Relaxed structures: Y2SSe2

Films of Y2SSe2 with (010) faces were cut to different thicknesses. Each has the bulk's composition, and bare surfaces. Indices refer to the conventional cell of the ordered crystal (Immm). The in-plane lattice was held at the bulk's, and all atoms relaxed.

Y2SSe2 (Immm), relaxed in HSE06 (VASP):
{"group": "Immm", "cell": {"a": 3.972, "b": 5.656, "c": 12.38}, "sites": [["S", "2b", 0, 0.5, 0.5], ["Se", "4j", 0, 0.5, 0.1819], ["Y", "4i", 0, 0, 0.1554]]}

The (010) surface of Y2SSe2 (Immm), 5.6 Å film, relaxed in HSE06 (VASP):
10
Lattice="12.3842 0 0 0 3.9715 0 0 0 15.8108" pbc="T T F"
Se 2.402 0 6.329
Se 9.982 0 6.329
S 6.192 0 6.406
Y 4.276 1.986 6.804
Y 8.108 1.986 6.804
Y 1.916 0 9.007
Y 10.468 0 9.007
S 0 1.986 9.405
Se 3.79 1.986 9.482
Se 8.594 1.986 9.482

The (010) surface of Y2SSe2 (Immm), 5.6 Å film, relaxed in PBEsol (Quantum ESPRESSO):
10
Lattice="12.1307 0 0 0 3.9314 0 0 0 15.8108" pbc="T T F"
Se 2.284 0 6.356
S 6.065 0 6.358
Se 9.847 0 6.356
Y 4.175 1.966 6.779
Y 7.955 1.966 6.779
Y 1.89 0 9.032
Y 10.241 0 9.032
S 0 1.966 9.453
Se 3.782 1.966 9.455
Se 8.349 1.966 9.455

The (010) surface of Y2SSe2 (Immm), 5.6 Å film, relaxed in r2SCAN (VASP):
10
Lattice="12.343 0 0 0 3.9867 0 0 0 15.8108" pbc="T T F"
Se 2.365 0 6.339
Se 9.978 0 6.339
S 6.171 0 6.382
Y 4.253 1.993 6.782
Y 8.09 1.993 6.782
Y 1.918 0 9.029
Y 10.425 0 9.029
S 0 1.993 9.429
Se 3.806 1.993 9.472
Se 8.537 1.993 9.472

The (010) surface of Y2SSe2 (Immm), 8.4 Å film, relaxed in HSE06 (VASP):
15
Lattice="12.3842 0 0 0 3.9715 0 0 0 18.6217" pbc="T T F"
S 6.192 0 6.143
Se 2.365 0 6.475
Se 10.019 0 6.475
Y 4.244 1.986 6.602
Y 8.14 1.986 6.602
Y 1.941 0 9.311
Y 10.443 0 9.311
S 0 1.986 9.311
Se 4.047 1.986 9.311
Se 8.337 1.986 9.311
Y 4.244 1.986 12.019
Y 8.14 1.986 12.019
Se 2.365 0 12.147
Se 10.019 0 12.147
S 6.192 0 12.479

The (010) surface of Y2SSe2 (Immm), 8.4 Å film, relaxed in PBEsol (Quantum ESPRESSO):
15
Lattice="12.1307 0 0 0 3.9314 0 0 0 18.6217" pbc="T T F"
S 6.065 0 6.149
Se 2.262 0 6.5
Se 9.868 0 6.5
Y 4.148 1.966 6.616
Y 7.983 1.966 6.616
Y 1.913 0 9.311
Y 10.218 0 9.311
S 0 1.966 9.311
Se 4.023 1.966 9.311
Se 8.108 1.966 9.311
Y 4.148 1.966 12.006
Y 7.983 1.966 12.006
Se 2.262 0 12.122
Se 9.868 0 12.122
S 6.065 0 12.473

The (010) surface of Y2SSe2 (Immm), 8.4 Å film, relaxed in r2SCAN (VASP):
15
Lattice="12.343 0 0 0 3.9867 0 0 0 18.6217" pbc="T T F"
S 6.171 0 6.136
Se 2.338 0 6.471
Se 10.005 0 6.471
Y 4.223 1.993 6.593
Y 8.12 1.993 6.593
Y 1.938 0 9.311
Y 10.405 0 9.311
S 0 1.993 9.311
Se 4.054 1.993 9.311
Se 8.289 1.993 9.311
Y 4.223 1.993 12.029
Y 8.12 1.993 12.029
Se 2.338 0 12.151
Se 10.005 0 12.151
S 6.171 0 12.486

The (010) surface of Y2SSe2 (Immm), 11.2 Å film, relaxed in HSE06 (VASP):
20
Lattice="12.3842 0 0 0 3.9715 0 0 0 21.4325" pbc="T T F"
S 6.192 0 6.237
Se 2.391 0 6.396
Se 9.993 0 6.396
Y 4.264 1.986 6.678
Y 8.12 1.986 6.678
Y 1.927 0 9.167
Y 10.458 0 9.167
S 0 1.986 9.212
Se 3.969 1.986 9.383
Se 8.415 1.986 9.383
Se 2.223 0 12.049
Se 10.161 0 12.049
S 6.192 0 12.221
Y 4.266 1.986 12.266
Y 8.119 1.986 12.266
Y 1.928 0 14.754
Y 10.456 0 14.754
Se 3.801 1.986 15.036
Se 8.583 1.986 15.036
S 0 1.986 15.196

The (010) surface of Y2SSe2 (Immm), 11.2 Å film, relaxed in PBEsol (Quantum ESPRESSO):
20
Lattice="12.1307 0 0 0 3.9314 0 0 0 21.4325" pbc="T T F"
S 6.065 0 6.244
Se 2.285 0 6.432
Se 9.846 0 6.432
Y 4.164 1.966 6.693
Y 7.966 1.966 6.693
Y 1.9 0 9.19
Y 10.231 0 9.19
S 0 1.966 9.239
Se 3.945 1.966 9.388
Se 8.186 1.966 9.388
Se 2.121 0 12.044
Se 10.01 0 12.044
S 6.065 0 12.193
Y 4.165 1.966 12.243
Y 7.966 1.966 12.243
Y 1.901 0 14.74
Y 10.23 0 14.74
Se 3.78 1.966 15.001
Se 8.35 1.966 15.001
S 0 1.966 15.189

The (010) surface of Y2SSe2 (Immm), 11.2 Å film, relaxed in r2SCAN (VASP):
20
Lattice="12.343 0 0 0 3.9867 0 0 0 21.4325" pbc="T T F"
S 6.171 0 6.223
Se 2.363 0 6.395
Se 9.98 0 6.395
Y 4.242 1.993 6.66
Y 8.101 1.993 6.66
Y 1.925 0 9.173
Y 10.418 0 9.173
S 0 1.993 9.216
Se 3.977 1.993 9.375
Se 8.366 1.993 9.375
Se 2.195 0 12.058
Se 10.148 0 12.058
S 6.171 0 12.216
Y 4.247 1.993 12.259
Y 8.096 1.993 12.259
Y 1.929 0 14.773
Y 10.414 0 14.773
Se 3.809 1.993 15.038
Se 8.534 1.993 15.038
S 0 1.993 15.21
